Relaxed point defects in Ti4BN2 (Cmcm)

Each is one defect in a periodic cell, named by the atoms that it adds and removes. Nearby atoms may have rearranged, and its site needn't be the most stable one. Unless it was free, the lattice is the bulk crystal's, which may come from another functional.

One B vacancy (B13N28Ti56), relaxed in r2SCAN:
97
Lattice="0 -9.8793 0 0 0 10.212 -10.6642 4.9397 0" pbc="T T T"
Ti -4.577 -4.939 0.008
Ti -1.526 -4.936 0.008
Ti -9.139 0.004 0.008
Ti -6.087 0.001 0.008
N -6.105 -6.28 0.649
N -3.044 -6.283 0.644
N -7.62 -1.344 0.644
N -4.559 -1.34 0.649
N -1.516 -1.329 0.642
N -9.148 3.61 0.642
N 0 -6.295 0.653
Ti -4.576 -7.602 1.182
Ti -1.532 -7.596 1.171
Ti -9.132 -2.656 1.171
Ti -6.089 -2.663 1.182
Ti -3.033 -2.657 1.184
Ti 0 -2.652 1.174
Ti -7.631 2.283 1.184
Ti -9.221 -5.477 2.553
Ti -6.131 -5.507 2.553
Ti -3.057 -5.506 2.553
Ti 0 -5.508 2.553
B -7.695 -3.863 2.553
B -4.594 -3.892 2.553
B -1.53 -3.889 2.553
Ti -7.607 -0.566 2.553
Ti -4.534 -0.567 2.553
Ti -1.444 -0.537 2.553
B -6.07 1.047 2.553
B -9.134 1.051 2.553
B -2.969 1.077 2.553
Ti -4.576 -7.602 3.924
Ti -1.532 -7.596 3.935
Ti -9.132 -2.656 3.935
Ti -6.089 -2.663 3.924
Ti -3.033 -2.657 3.922
Ti 0 -2.652 3.932
Ti -7.631 2.283 3.922
N -6.105 -6.28 4.457
N -3.044 -6.283 4.462
N 0 -6.295 4.453
N -7.62 -1.344 4.462
N -4.559 -1.34 4.457
N -1.516 -1.329 4.464
N -9.148 3.61 4.464
Ti -7.63 -4.943 5.118
Ti -4.577 -4.939 5.098
Ti -1.526 -4.936 5.098
Ti -9.139 0.004 5.098
Ti -6.087 0.001 5.098
Ti -3.034 -0.003 5.118
Ti 0 -0.044 5.239
N -6.091 -3.598 5.748
N -4.573 1.342 5.748
N -1.525 -8.534 5.755
N -9.14 -3.595 5.755
N -3.05 -3.602 5.75
N 0 -3.61 5.752
N -7.614 1.338 5.75
Ti -3.053 -7.214 6.287
Ti 0 -7.215 6.284
Ti -7.611 -2.274 6.287
Ti -4.566 -2.277 6.287
Ti -1.525 -2.287 6.294
Ti -9.139 2.653 6.294
Ti -6.098 2.663 6.287
B -7.613 -5.994 7.659
B -4.574 -5.995 7.659
B -1.526 -5.999 7.659
Ti -9.12 -4.358 7.659
Ti -6.096 -4.366 7.659
Ti -3.052 -4.377 7.659
Ti 0 -4.382 7.659
B -9.138 -1.06 7.659
B -6.09 -1.055 7.659
B -3.051 -1.054 7.659
B 0 -1.033 7.659
Ti -7.612 0.563 7.659
Ti -4.569 0.574 7.659
Ti -1.544 0.581 7.659
Ti -3.053 -7.214 9.031
Ti 0 -7.215 9.034
Ti -7.611 -2.274 9.031
Ti -4.566 -2.277 9.031
Ti -1.525 -2.287 9.024
Ti -9.139 2.653 9.024
Ti -6.098 2.663 9.031
N -1.525 -8.534 9.563
N -9.14 -3.595 9.563
N -6.091 -3.598 9.57
N -3.05 -3.602 9.568
N 0 -3.61 9.565
N -7.614 1.338 9.568
N -4.573 1.342 9.57
Ti 0 -0.044 10.078
Ti -7.63 -4.943 10.2
Ti -3.034 -0.003 10.2
